Relaxed structures from a DFT study of Mg on Hf's site next to N on O's site in HfO2 (P21/c)

They can include metastable forms and reference structures, such as a clean host or a free molecule. Learned potentials proposed many of the starting structures, and made any amorphous part.

A periodic cell (Hf47MgNO95, charge +2, net moment 1 μB), relaxed in HSE06:
144
Lattice="-4.2463 10.3485 -5.2284 4.2463 10.3485 5.2284 11.134 -5.1742 -5.2284" pbc="T T T"
Hf 7.731 7.542 -8.954
O 6.191 6.465 -7.981
O 6.563 3.84 -7.793
O 6.71 9.078 -7.715
O 8.511 1.809 -6.956
O 3.397 6.903 -7.037
O 8.658 6.787 -6.823
Hf -0.005 7.987 -6.75
Hf 5.116 7.984 -6.741
Mg 6.541 5.21 -6.441
Hf 7.339 0.204 -6.302
Hf 2.224 5.39 -6.334
Hf 2.217 10.573 -6.335
Hf 7.349 10.558 -6.311
O 3.98 4.348 -6.071
O 9.081 -0.851 -6.041
N 8.409 5.841 -5.966
O 3.927 9.488 -6.035
O 9.076 9.461 -6.005
O -1.229 9.423 -5.949
O 5.76 11.697 -5.363
O 10.9 -3.854 -5.348
O 5.757 1.293 -5.35
O 10.951 1.286 -5.349
O 0.65 6.509 -5.345
O 10.937 6.532 -5.321
O 0.641 11.671 -5.342
O 10.897 11.7 -5.321
O 11.091 3.85 -5.229
O 5.726 6.561 -5.24
O 6.158 3.792 -5.089
O 1.127 9.03 -5.124
O 6.244 9.063 -5.117
O 8.359 6.304 -4.697
O 2.961 11.245 -4.45
O 8.089 0.888 -4.428
O 2.94 6.029 -4.428
O 8.085 11.238 -4.45
O -2.167 11.259 -4.407
Hf 4.656 10.155 -4.154
Hf 9.785 -0.218 -4.139
Hf 4.652 4.955 -4.106
Hf 9.785 10.139 -4.126
Hf -0.453 10.153 -4.128
Hf 9.785 15.283 -4.147
Hf 9.92 4.996 -4.009
Hf 12.039 2.327 -3.699
Hf 6.879 2.383 -3.729
Hf 1.813 7.562 -3.738
Hf 6.813 7.616 -3.684
Hf 12.067 7.569 -3.679
Hf 1.792 12.727 -3.711
Hf 6.872 12.722 -3.72
Hf 11.996 12.774 -3.66
O 8.594 3.583 -3.51
O 8.616 -1.697 -3.408
O 3.465 3.468 -3.391
O 3.506 8.635 -3.413
O 8.572 8.679 -3.383
O 3.482 13.836 -3.401
O 8.548 13.805 -3.431
O -1.657 13.77 -3.307
O -1.7 8.767 -3.239
O 5.331 1.261 -2.737
O 10.448 1.264 -2.744
O 0.203 6.438 -2.74
O 5.31 6.432 -2.682
O 10.492 6.43 -2.696
O 0.208 11.624 -2.712
O 5.301 11.59 -2.728
O 10.48 11.573 -2.711
O 5.333 16.783 -2.731
O 5.801 -1.25 -2.506
O 0.687 3.928 -2.501
O 5.795 3.914 -2.485
O 10.954 3.922 -2.518
O 0.71 9.083 -2.524
O 5.806 9.061 -2.503
O 10.92 9.066 -2.49
O 0.719 14.301 -2.482
O 5.801 14.263 -2.508
O 7.718 6.746 -1.989
O 2.531 1.67 -1.829
O 7.654 1.734 -1.848
O 12.771 1.694 -1.848
O 2.504 6.864 -1.819
O 12.788 6.895 -1.805
O 7.616 12.016 -1.839
O 2.518 12.059 -1.814
O 2.541 17.225 -1.835
Hf -0.786 7.812 -1.632
Hf -0.878 2.796 -1.527
Hf 4.236 2.776 -1.526
Hf 9.351 2.802 -1.537
Hf 4.21 7.952 -1.503
Hf 9.339 7.978 -1.531
Hf 9.307 13.083 -1.54
Hf -0.75 13.24 -1.474
Hf 4.241 13.157 -1.528
Hf 1.333 0.204 -1.074
Hf 1.381 5.339 -1.074
Hf 6.456 5.38 -1.089
Hf 6.434 10.549 -1.075
Hf 1.347 10.58 -1.107
Hf 1.36 15.797 -1.05
Hf 11.607 5.402 -1.047
O 8.165 4.274 -0.798
O 13.298 4.284 -0.797
O 3.007 9.442 -0.786
O 8.121 9.399 -0.763
O 3.043 14.647 -0.779
O 3.044 4.239 -0.74
O 4.873 6.484 -0.092
O 10.013 6.515 -0.114
O 4.868 11.665 -0.112
O 0.243 3.805 0.126
O 5.368 3.839 0.131
O 10.479 3.853 0.092
O 5.338 9.005 0.111
O 10.491 9.025 0.11
O 0.276 14.228 0.139
O 5.375 14.18 0.1
O 0.244 19.372 0.111
O 7.237 6.11 0.741
O 2.092 6.019 0.816
O 12.328 6.057 0.804
O 2.047 11.186 0.813
O 7.209 11.241 0.769
O 2.114 16.467 0.831
Hf 3.798 4.932 1.122
Hf 8.921 4.971 1.076
Hf 3.782 10.129 1.096
Hf 8.911 10.126 1.087
Hf 3.808 15.3 1.059
Hf 6.018 7.548 1.531
Hf 11.145 7.558 1.532
Hf 6.017 12.706 1.528
O 2.575 8.633 1.803
O 2.63 13.813 1.812
O 7.703 8.68 1.859
O 4.45 6.435 2.518
O 4.443 11.606 2.502
O 4.902 9.093 2.728
Hf 3.354 7.97 3.7

A periodic cell (Hf47MgNO95, charge +1), relaxed in HSE06:
144
Lattice="-4.2463 10.3485 -5.2284 4.2463 10.3485 5.2284 11.134 -5.1742 -5.2284" pbc="T T T"
Hf 7.746 7.515 -8.91
O 6.188 6.462 -7.972
O 6.563 3.849 -7.79
O 6.703 9.075 -7.704
O 3.389 6.895 -7.041
O 8.507 1.817 -6.948
Hf 5.065 2.756 -6.764
O 8.768 6.681 -6.826
Hf -0.009 7.986 -6.751
Hf 5.115 7.971 -6.737
Mg 6.675 5.238 -6.423
Hf 7.341 0.208 -6.301
Hf 2.213 5.39 -6.329
Hf 2.222 10.576 -6.335
Hf 7.346 10.563 -6.312
O 3.932 4.317 -6.051
O 9.084 -0.853 -6.039
O -1.227 9.425 -5.954
O 3.926 9.482 -6.033
O 9.063 9.457 -5.999
N 8.527 5.659 -5.886
O 5.76 1.294 -5.352
O 5.759 11.698 -5.368
O 10.902 -3.86 -5.337
O 10.941 1.288 -5.345
O 0.64 6.51 -5.342
O 5.697 6.552 -5.255
O 10.989 6.555 -5.308
O 0.643 11.671 -5.345
O 10.892 11.702 -5.324
O 6.144 3.791 -5.097
O 1.126 9.028 -5.123
O 6.241 9.056 -5.112
O 8.275 6.275 -4.595
O 2.963 11.244 -4.451
O 8.086 11.245 -4.452
O 8.085 0.874 -4.422
O 2.933 6.032 -4.429
O -2.158 11.255 -4.417
Hf 4.66 10.151 -4.152
Hf 9.791 -0.229 -4.132
Hf 4.654 4.955 -4.121
Hf 9.85 5.056 -4.103
Hf 9.786 10.138 -4.124
Hf -0.446 10.153 -4.124
Hf 9.78 15.289 -4.142
Hf 6.888 2.387 -3.732
Hf 12.017 2.357 -3.703
Hf 1.807 7.56 -3.732
Hf 6.826 7.59 -3.707
Hf 12.067 7.566 -3.678
Hf 1.791 12.728 -3.707
Hf 6.872 12.721 -3.722
Hf 11.994 12.776 -3.658
O 8.599 3.557 -3.517
O 8.615 -1.707 -3.409
O 3.46 3.475 -3.382
O 3.5 8.635 -3.413
O 8.571 8.688 -3.378
O 3.483 13.837 -3.4
O 8.543 13.815 -3.424
O -1.694 8.757 -3.252
O -1.662 13.768 -3.305
O 5.331 1.263 -2.737
O 10.448 1.258 -2.746
O 0.196 6.444 -2.73
O 5.31 6.43 -2.691
O 10.484 6.439 -2.712
O 0.241 11.613 -2.72
O 5.304 11.597 -2.732
O 10.48 11.578 -2.712
O 5.325 16.784 -2.734
O 5.799 -1.249 -2.505
O 0.686 3.929 -2.489
O 5.795 3.916 -2.489
O 10.948 3.923 -2.534
O 0.713 9.082 -2.526
O 5.798 9.07 -2.499
O 10.925 9.074 -2.487
O 0.712 14.29 -2.484
O 5.798 14.266 -2.508
O 7.692 6.784 -1.944
O 2.534 1.67 -1.827
O 7.654 1.735 -1.848
O 12.763 1.702 -1.846
O 2.506 6.861 -1.817
O 12.789 6.89 -1.803
O 7.623 12.014 -1.844
O 2.534 12.055 -1.814
O 2.533 17.222 -1.827
Hf 9.356 2.817 -1.56
Hf -0.789 7.835 -1.618
Hf -0.875 2.794 -1.514
Hf 4.238 2.781 -1.526
Hf 4.219 7.953 -1.508
Hf 9.34 7.978 -1.535
Hf -0.79 13.204 -1.465
Hf 4.24 13.158 -1.525
Hf 1.334 0.205 -1.07
Hf 1.377 5.344 -1.06
Hf 6.452 5.383 -1.089
Hf 11.594 5.393 -1.074
Hf 6.442 10.549 -1.081
Hf 1.354 10.577 -1.101
Hf 1.345 15.782 -1.052
O 8.163 4.28 -0.804
O 13.296 4.286 -0.798
O 3.018 9.441 -0.786
O 8.13 9.411 -0.761
O 3.039 14.646 -0.774
O 3.04 4.239 -0.734
O 4.871 6.484 -0.091
O 10.01 6.51 -0.121
O 4.878 11.665 -0.113
O -0.005 9.022 -0.009
O 0.245 3.793 0.146
O 5.365 3.839 0.13
O 10.478 3.853 0.087
O 5.347 9.002 0.114
O 10.492 9.022 0.111
O 0.265 14.234 0.146
O 5.364 14.182 0.109
O 0.241 19.373 0.114
O 2.085 6.026 0.824
O 7.228 6.097 0.755
O 12.321 6.054 0.796
O 2.078 11.198 0.813
O 7.212 11.243 0.773
O 2.103 16.459 0.836
Hf 3.789 4.929 1.129
Hf 8.92 4.969 1.073
Hf 3.791 10.127 1.097
Hf 8.915 10.129 1.088
Hf 3.798 15.302 1.07
Hf 6.016 7.543 1.535
Hf 11.144 7.551 1.527
Hf 6.019 12.708 1.532
O 2.58 8.633 1.801
O 2.633 13.815 1.823
O 7.704 8.675 1.856
O 4.446 6.431 2.518
O 4.449 11.606 2.507
O 4.904 9.091 2.732
Hf 3.347 7.971 3.7

A periodic cell (Hf47MgNO95, net moment 1 μB), relaxed in HSE06:
144
Lattice="-4.2463 10.3485 -5.2284 4.2463 10.3485 5.2284 11.134 -5.1742 -5.2284" pbc="T T T"
Hf 7.688 7.596 -9.029
O 6.319 6.464 -7.976
O 6.626 3.857 -7.78
O 6.717 9.086 -7.732
O 8.524 1.685 -7.062
O 3.444 6.853 -7.059
Hf 5.106 2.806 -6.754
Hf -0.01 7.991 -6.751
Hf 5.173 7.923 -6.737
Mg 7.24 5.137 -6.373
Hf 7.324 0.208 -6.324
Hf 2.218 5.396 -6.316
Hf 2.23 10.559 -6.323
Hf 7.344 10.577 -6.32
O 8.482 6.879 -6.157
O 9.04 -0.885 -6.017
O 3.898 4.275 -6.008
O 9.049 4.254 -5.979
O 3.932 9.441 -6.023
O -1.208 9.474 -5.997
O 9.09 9.519 -6.026
O 10.89 -3.831 -5.376
O 5.759 1.304 -5.351
O 0.64 6.508 -5.351
O 5.764 11.694 -5.352
O 10.902 1.335 -5.347
O 5.775 6.501 -5.266
O 11.006 6.509 -5.343
O 0.642 11.674 -5.337
O 10.902 11.698 -5.333
O 6.2 3.808 -5.101
O 1.115 9.022 -5.111
O 6.246 9.051 -5.128
N 8.413 6.517 -4.845
O 8.091 0.915 -4.447
O 2.953 6.065 -4.437
O -2.204 11.237 -4.357
O 2.964 11.244 -4.447
O 8.085 11.255 -4.448
Hf 9.853 4.921 -4.206
Hf 4.683 4.97 -4.157
Hf 4.659 10.141 -4.153
Hf 9.769 -0.194 -4.138
Hf -0.465 10.144 -4.125
Hf 9.782 10.148 -4.129
Hf 9.813 15.301 -4.117
Hf 6.881 2.388 -3.711
Hf 12.038 2.366 -3.693
Hf 12.047 7.527 -3.696
Hf 1.769 7.552 -3.703
Hf 6.829 7.587 -3.727
Hf 1.771 12.72 -3.7
Hf 6.888 12.726 -3.703
Hf 12.008 12.735 -3.689
O 8.635 -1.706 -3.397
O 3.47 3.486 -3.377
O 8.552 3.588 -3.378
O -1.647 8.645 -3.404
O 3.482 8.65 -3.395
O 8.569 8.703 -3.383
O 3.46 13.849 -3.391
O 8.563 13.85 -3.398
O -1.701 13.71 -3.277
O 10.471 6.415 -2.752
O 5.329 1.259 -2.731
O 10.448 1.26 -2.734
O 0.214 6.43 -2.738
O 5.314 6.438 -2.697
O 0.181 11.621 -2.71
O 5.317 11.608 -2.735
O 10.446 11.582 -2.723
O 5.345 16.793 -2.732
O 5.81 -1.256 -2.498
O 0.677 3.921 -2.497
O 5.792 3.921 -2.483
O 10.942 3.895 -2.5
O 0.674 9.102 -2.5
O 5.801 9.092 -2.505
O 10.921 9.066 -2.497
O 0.665 14.267 -2.478
O 5.789 14.271 -2.499
O 7.718 6.735 -2.001
O 2.522 1.693 -1.809
O 7.661 1.697 -1.842
O 12.775 1.716 -1.82
O 2.522 6.873 -1.806
O 12.783 6.866 -1.83
O 2.53 12.048 -1.835
O 7.65 12.027 -1.838
O 2.536 17.218 -1.832
Hf -0.908 2.811 -1.553
Hf 9.354 7.953 -1.558
Hf 4.226 2.798 -1.52
Hf 9.349 2.822 -1.53
Hf -0.928 7.996 -1.524
Hf 4.234 7.962 -1.517
Hf 4.236 13.157 -1.525
Hf -0.826 13.176 -1.436
Hf 1.331 0.209 -1.079
Hf 1.328 5.4 -1.094
Hf 6.454 5.384 -1.09
Hf 11.591 5.381 -1.088
Hf 1.372 10.554 -1.097
Hf 6.466 10.562 -1.09
Hf 1.346 15.761 -1.072
O 13.303 4.287 -0.781
O 8.141 9.395 -0.77
O 3.067 9.462 -0.791
O 3.037 14.634 -0.786
O 3.002 4.24 -0.727
O 8.137 4.256 -0.75
O 4.869 6.475 -0.092
O 10.022 6.498 -0.129
O 4.901 11.672 -0.121
O 0.209 3.85 0.095
O 5.343 3.843 0.137
O 10.479 3.857 0.111
O 0.278 9.021 0.12
O 5.373 8.998 0.114
O 10.493 9.01 0.115
O 0.241 14.196 0.129
O 5.359 14.19 0.116
O 0.241 19.383 0.107
O 7.242 6.12 0.738
O 2.061 6.01 0.825
O 12.352 6.07 0.784
O 2.126 11.228 0.798
O 7.221 11.238 0.782
O 2.087 16.414 0.788
Hf 3.759 4.919 1.126
Hf 8.919 4.967 1.087
Hf 3.813 10.13 1.09
Hf 8.923 10.121 1.084
Hf 3.798 15.319 1.084
Hf 6.016 7.542 1.53
Hf 11.169 7.546 1.526
Hf 6.03 12.722 1.528
O 2.623 8.629 1.814
O 2.604 13.828 1.819
O 7.716 8.665 1.851
O 4.45 6.421 2.507
O 4.461 11.606 2.493
O 4.931 9.093 2.737
Hf 3.354 7.982 3.707

A periodic cell (Hf47MgNO95, charge +2, net moment 1 μB), relaxed in DD-r2SCAN (22% exact exchange):
144
Lattice="-4.2408 10.328 -5.2028 4.2408 10.328 5.2028 11.0645 -5.164 -5.2028" pbc="T T T"
Hf 7.668 7.53 -8.907
O 6.128 6.455 -7.938
O 6.516 3.842 -7.758
O 6.661 9.067 -7.682
O 3.344 6.918 -6.984
O 8.434 1.831 -6.902
O 8.566 6.81 -6.779
Hf 5.022 2.731 -6.735
Hf -0.02 7.97 -6.719
Hf 5.073 7.97 -6.709
Mg 6.48 5.204 -6.414
Hf 7.287 0.205 -6.272
Hf 2.196 5.38 -6.304
Hf 7.295 10.539 -6.282
Hf 2.189 10.553 -6.305
O 3.965 4.37 -6.066
O 9.036 -0.823 -6.032
O 3.907 9.495 -6.023
O 9.028 9.465 -5.993
N 8.354 5.829 -5.95
O -1.226 9.426 -5.938
O 10.826 -3.842 -5.317
O 5.709 1.296 -5.32
O 10.875 1.292 -5.318
O 0.627 6.502 -5.315
O 10.856 6.523 -5.293
O 0.619 11.654 -5.312
O 5.711 11.678 -5.331
O 10.823 11.681 -5.291
O 11.034 3.849 -5.205
O 5.679 6.552 -5.216
O 6.122 3.788 -5.069
O 1.115 9.013 -5.103
O 6.206 9.044 -5.097
O 8.283 6.264 -4.672
O 8.026 0.871 -4.39
O 2.899 5.999 -4.389
O -2.177 11.225 -4.373
O 2.921 11.206 -4.409
O 8.019 11.198 -4.409
Hf 9.73 -0.211 -4.119
Hf 4.621 4.952 -4.086
Hf -0.458 10.139 -4.11
Hf 4.625 10.14 -4.133
Hf 9.729 10.126 -4.107
Hf 9.728 15.26 -4.128
Hf 9.864 4.993 -3.989
Hf 11.968 2.331 -3.684
Hf 6.836 2.386 -3.712
Hf 1.793 7.551 -3.72
Hf 6.774 7.603 -3.673
Hf 11.997 7.561 -3.663
Hf 1.772 12.708 -3.693
Hf 6.827 12.703 -3.702
Hf 11.926 12.755 -3.644
O 8.554 3.565 -3.504
O 8.58 -1.71 -3.412
O 3.455 3.444 -3.397
O 3.494 8.601 -3.416
O 8.538 8.644 -3.387
O 3.469 13.794 -3.4
O 8.515 13.758 -3.436
O -1.648 13.735 -3.306
O -1.691 8.738 -3.241
O 5.292 1.26 -2.721
O 10.383 1.264 -2.727
O 0.189 6.426 -2.721
O 5.274 6.421 -2.668
O 10.43 6.421 -2.679
O 0.192 11.602 -2.695
O 5.261 11.568 -2.71
O 10.415 11.554 -2.694
O 5.294 16.751 -2.713
O 5.772 -1.241 -2.5
O 0.685 3.925 -2.495
O 5.766 3.911 -2.478
O 10.902 3.919 -2.509
O 5.778 9.049 -2.496
O 0.704 9.07 -2.514
O 10.868 9.056 -2.484
O 5.773 14.241 -2.501
O 0.714 14.277 -2.476
O 7.67 6.746 -1.97
O 2.501 1.69 -1.805
O 12.689 1.715 -1.822
O 7.6 1.751 -1.823
O 2.474 6.874 -1.793
O 12.706 6.908 -1.777
O 7.559 12.02 -1.809
O 2.484 12.061 -1.785
O 2.51 17.213 -1.81
Hf -0.791 7.802 -1.619
Hf -0.875 2.792 -1.519
Hf 4.214 2.772 -1.52
Hf 9.304 2.796 -1.528
Hf 4.188 7.938 -1.497
Hf 9.294 7.963 -1.525
Hf 4.217 13.132 -1.52
Hf -0.75 13.213 -1.471
Hf 1.323 0.205 -1.071
Hf 1.368 5.331 -1.07
Hf 6.421 5.369 -1.084
Hf 6.398 10.529 -1.072
Hf 1.335 10.558 -1.102
Hf 11.547 5.392 -1.043
Hf 1.349 15.765 -1.047
O 3.042 4.256 -0.757
O 8.136 4.284 -0.807
O 13.248 4.302 -0.814
O 3.007 9.45 -0.802
O 8.092 9.401 -0.778
O 3.041 14.641 -0.791
O 4.844 6.477 -0.089
O 9.959 6.508 -0.11
O 4.836 11.648 -0.107
O 0.25 3.8 0.12
O 5.349 3.832 0.125
O 10.437 3.847 0.087
O 5.319 8.99 0.106
O 10.448 9.01 0.103
O 0.282 14.2 0.131
O 5.358 14.154 0.093
O 0.251 19.334 0.105
O 2.069 5.993 0.828
O 12.255 6.027 0.819
O 7.192 6.085 0.753
O 2.018 11.142 0.829
O 7.162 11.201 0.782
O 2.095 16.419 0.844
Hf 3.784 4.931 1.114
Hf 8.883 4.967 1.071
Hf 3.769 10.116 1.091
Hf 8.874 10.113 1.081
Hf 3.796 15.276 1.055
Hf 5.991 7.54 1.523
Hf 11.094 7.55 1.523
Hf 5.991 12.687 1.518
O 2.585 8.597 1.773
O 7.686 8.647 1.832
O 2.64 13.766 1.783
O 4.43 6.423 2.509
O 4.423 11.584 2.494
O 4.893 9.08 2.709
Hf 3.351 7.955 3.682

A periodic cell (Hf47MgNO95, charge +1), relaxed in DD-r2SCAN (22% exact exchange):
144
Lattice="-4.2408 10.328 -5.2028 4.2408 10.328 5.2028 11.0645 -5.164 -5.2028" pbc="T T T"
Hf 7.685 7.504 -8.866
O 6.128 6.451 -7.931
O 6.516 3.851 -7.757
O 6.656 9.062 -7.673
O 3.337 6.908 -6.99
O 8.431 1.839 -6.896
O 8.687 6.686 -6.788
Hf 5.026 2.753 -6.732
Hf -0.024 7.97 -6.721
Hf 5.072 7.956 -6.707
Mg 6.617 5.232 -6.396
Hf 7.289 0.21 -6.273
Hf 2.184 5.38 -6.301
Hf 7.292 10.542 -6.284
Hf 2.194 10.556 -6.307
O 9.04 -0.824 -6.031
O 3.915 4.336 -6.045
O 3.906 9.488 -6.024
O 9.014 9.457 -5.988
N 8.472 5.635 -5.87
O -1.224 9.427 -5.944
O 10.829 -3.847 -5.308
O 5.713 1.298 -5.325
O 10.866 1.295 -5.315
O 0.616 6.504 -5.312
O 10.913 6.548 -5.28
O 0.621 11.654 -5.317
O 5.711 11.679 -5.338
O 10.819 11.683 -5.295
O 5.65 6.544 -5.233
O 6.107 3.788 -5.078
O 1.114 9.012 -5.105
O 6.203 9.037 -5.093
O 8.202 6.232 -4.568
O 8.022 0.857 -4.386
O 2.893 6.004 -4.392
O -2.167 11.222 -4.387
O 2.924 11.206 -4.413
O 8.02 11.205 -4.414
Hf 9.736 -0.221 -4.114
Hf 4.623 4.953 -4.103
Hf 9.796 5.05 -4.083
Hf -0.451 10.14 -4.107
Hf 4.63 10.136 -4.132
Hf 9.73 10.125 -4.106
Hf 9.723 15.266 -4.123
Hf 6.845 2.39 -3.718
Hf 11.948 2.36 -3.689
Hf 1.787 7.551 -3.715
Hf 6.787 7.577 -3.695
Hf 11.997 7.559 -3.663
Hf 1.771 12.709 -3.69
Hf 6.828 12.702 -3.706
Hf 11.924 12.758 -3.643
O 8.561 3.536 -3.514
O 8.578 -1.719 -3.414
O 3.45 3.452 -3.388
O 3.488 8.602 -3.417
O 8.536 8.653 -3.384
O 3.471 13.795 -3.4
O 8.51 13.768 -3.431
O -1.684 8.73 -3.253
O -1.653 13.732 -3.305
O 5.293 1.263 -2.723
O 10.385 1.258 -2.73
O 0.181 6.434 -2.712
O 5.273 6.418 -2.678
O 10.42 6.429 -2.697
O 0.225 11.592 -2.704
O 5.265 11.575 -2.715
O 10.416 11.559 -2.697
O 5.286 16.752 -2.718
O 5.771 -1.241 -2.5
O 0.684 3.927 -2.484
O 5.768 3.913 -2.483
O 10.896 3.922 -2.527
O 0.707 9.07 -2.518
O 5.77 9.058 -2.494
O 10.873 9.064 -2.483
O 5.771 14.243 -2.503
O 0.708 14.267 -2.478
O 7.641 6.787 -1.924
O 2.505 1.69 -1.807
O 12.684 1.722 -1.821
O 7.6 1.752 -1.826
O 2.477 6.871 -1.793
O 12.708 6.903 -1.776
O 7.567 12.017 -1.817
O 2.502 12.056 -1.787
O 2.504 17.21 -1.804
Hf 9.31 2.811 -1.552
Hf -0.795 7.827 -1.606
Hf -0.871 2.789 -1.508
Hf 4.216 2.777 -1.521
Hf 4.198 7.939 -1.503
Hf 9.295 7.963 -1.53
Hf 4.218 13.133 -1.519
Hf -0.787 13.177 -1.463
Hf 1.324 0.206 -1.069
Hf 1.364 5.336 -1.058
Hf 6.417 5.373 -1.085
Hf 11.535 5.383 -1.072
Hf 6.406 10.53 -1.079
Hf 1.344 10.556 -1.097
Hf 1.335 15.75 -1.05
O 3.037 4.255 -0.751
O 8.135 4.291 -0.816
O 13.245 4.304 -0.816
O 3.019 9.448 -0.803
O 8.103 9.415 -0.779
O 3.037 14.64 -0.788
O 4.842 6.477 -0.09
O 9.956 6.504 -0.119
O 4.847 11.649 -0.109
O 0.01 9.011 -0.01
O 0.253 3.789 0.138
O 5.346 3.833 0.123
O 10.436 3.846 0.08
O 5.33 8.986 0.107
O 10.449 9.007 0.103
O 0.273 14.207 0.138
O 5.347 14.157 0.101
O 0.248 19.335 0.106
O 2.064 6 0.834
O 12.249 6.024 0.809
O 7.184 6.071 0.765
O 2.053 11.155 0.828
O 7.166 11.205 0.784
O 2.084 16.413 0.848
Hf 3.776 4.927 1.12
Hf 8.883 4.965 1.066
Hf 3.779 10.114 1.09
Hf 8.878 10.116 1.08
Hf 3.787 15.28 1.065
Hf 5.991 7.535 1.525
Hf 11.094 7.543 1.517
Hf 5.994 12.69 1.52
O 2.591 8.598 1.771
O 7.687 8.643 1.827
O 2.643 13.769 1.792
O 4.427 6.419 2.508
O 4.429 11.585 2.498
O 4.897 9.078 2.712
Hf 3.344 7.956 3.68

A periodic cell (Hf47MgNO95, net moment 1 μB), relaxed in DD-r2SCAN (22% exact exchange):
144
Lattice="-4.2408 10.328 -5.2028 4.2408 10.328 5.2028 11.0645 -5.164 -5.2028" pbc="T T T"
Hf 7.625 7.579 -8.98
O 6.256 6.448 -7.931
O 6.579 3.852 -7.747
O 6.668 9.069 -7.697
O 8.45 1.698 -7.014
O 3.393 6.858 -7.01
Hf 5.067 2.799 -6.722
Hf 5.128 7.904 -6.704
Hf -0.028 7.972 -6.718
Mg 7.192 5.132 -6.355
Hf 7.27 0.205 -6.294
Hf 2.187 5.382 -6.286
Hf 2.199 10.536 -6.294
Hf 7.289 10.553 -6.29
O 8.417 6.867 -6.149
O 8.992 -0.865 -6.005
O 3.875 4.284 -5.996
O 8.996 4.26 -5.966
O 3.907 9.44 -6.01
O -1.207 9.473 -5.984
O 9.036 9.511 -6.01
O 10.815 -3.824 -5.344
O 5.709 1.304 -5.321
O 10.827 1.334 -5.317
O 0.615 6.497 -5.32
O 10.932 6.496 -5.316
O 0.618 11.653 -5.308
O 5.714 11.672 -5.321
O 10.827 11.675 -5.304
O 5.73 6.49 -5.239
O 6.165 3.802 -5.083
O 1.102 9.003 -5.091
O 6.206 9.032 -5.107
N 8.354 6.508 -4.829
O 8.028 0.898 -4.411
O 2.915 6.036 -4.4
O 2.923 11.205 -4.41
O 8.021 11.215 -4.413
O -2.216 11.199 -4.323
Hf 9.796 4.915 -4.19
Hf 9.713 -0.191 -4.118
Hf 4.651 4.962 -4.139
Hf -0.473 10.127 -4.106
Hf 4.625 10.125 -4.132
Hf 9.724 10.13 -4.109
Hf 9.755 15.274 -4.097
Hf 6.835 2.388 -3.695
Hf 11.968 2.363 -3.677
Hf 1.749 7.539 -3.686
Hf 11.976 7.516 -3.68
Hf 6.782 7.577 -3.708
Hf 1.751 12.699 -3.683
Hf 6.843 12.703 -3.686
Hf 11.939 12.712 -3.673
O 8.596 -1.72 -3.398
O 3.457 3.462 -3.379
O 8.508 3.574 -3.374
O -1.634 8.608 -3.406
O 3.468 8.615 -3.395
O 8.527 8.674 -3.378
O 3.446 13.806 -3.388
O 8.525 13.804 -3.4
O -1.693 13.673 -3.275
O 5.289 1.256 -2.715
O 10.383 1.257 -2.717
O 0.199 6.416 -2.72
O 5.274 6.424 -2.681
O 10.405 6.401 -2.739
O 0.168 11.595 -2.695
O 5.277 11.584 -2.717
O 10.381 11.558 -2.707
O 5.304 16.758 -2.714
O 5.781 -1.252 -2.492
O 0.673 3.915 -2.489
O 5.762 3.915 -2.477
O 10.887 3.89 -2.496
O 0.67 9.085 -2.493
O 5.77 9.077 -2.495
O 10.868 9.051 -2.491
O 0.66 14.238 -2.472
O 5.762 14.244 -2.492
O 7.669 6.729 -1.984
O 2.492 1.708 -1.785
O 7.607 1.71 -1.82
O 12.694 1.73 -1.797
O 2.491 6.878 -1.78
O 12.7 6.873 -1.805
O 2.5 12.044 -1.809
O 7.596 12.019 -1.815
O 2.504 17.201 -1.806
Hf 9.307 7.935 -1.551
Hf -0.906 2.801 -1.544
Hf 4.203 2.789 -1.514
Hf 9.301 2.814 -1.523
Hf 4.209 7.944 -1.508
Hf -0.925 7.976 -1.518
Hf 4.213 13.128 -1.517
Hf -0.829 13.144 -1.433
Hf 1.32 0.206 -1.075
Hf 1.316 5.385 -1.089
Hf 6.417 5.37 -1.084
Hf 11.531 5.367 -1.085
Hf 1.362 10.531 -1.094
Hf 6.43 10.538 -1.084
Hf 1.333 15.724 -1.068
O 8.105 4.26 -0.758
O 13.249 4.297 -0.797
O 8.108 9.389 -0.779
O 3.065 9.464 -0.805
O 3.033 14.623 -0.799
O 2.998 4.249 -0.74
O 4.838 6.463 -0.087
O 9.966 6.486 -0.126
O 4.871 11.651 -0.115
O 0.215 3.838 0.09
O 5.324 3.834 0.131
O 10.435 3.848 0.105
O 0.282 9.001 0.113
O 5.354 8.978 0.109
O 10.449 8.991 0.108
O 0.244 14.165 0.123
O 5.34 14.161 0.111
O 0.246 19.342 0.101
O 7.198 6.093 0.748
O 2.038 5.98 0.837
O 12.281 6.039 0.795
O 2.103 11.185 0.812
O 7.175 11.199 0.793
O 2.064 16.36 0.801
Hf 3.746 4.913 1.12
Hf 8.881 4.96 1.082
Hf 3.8 10.113 1.085
Hf 8.884 10.103 1.079
Hf 3.784 15.291 1.079
Hf 5.989 7.53 1.523
Hf 11.117 7.534 1.517
Hf 6.003 12.701 1.52
O 2.63 8.591 1.786
O 7.695 8.632 1.828
O 2.612 13.78 1.793
O 4.429 6.405 2.499
O 4.44 11.581 2.486
O 4.921 9.077 2.718
Hf 3.35 7.962 3.688
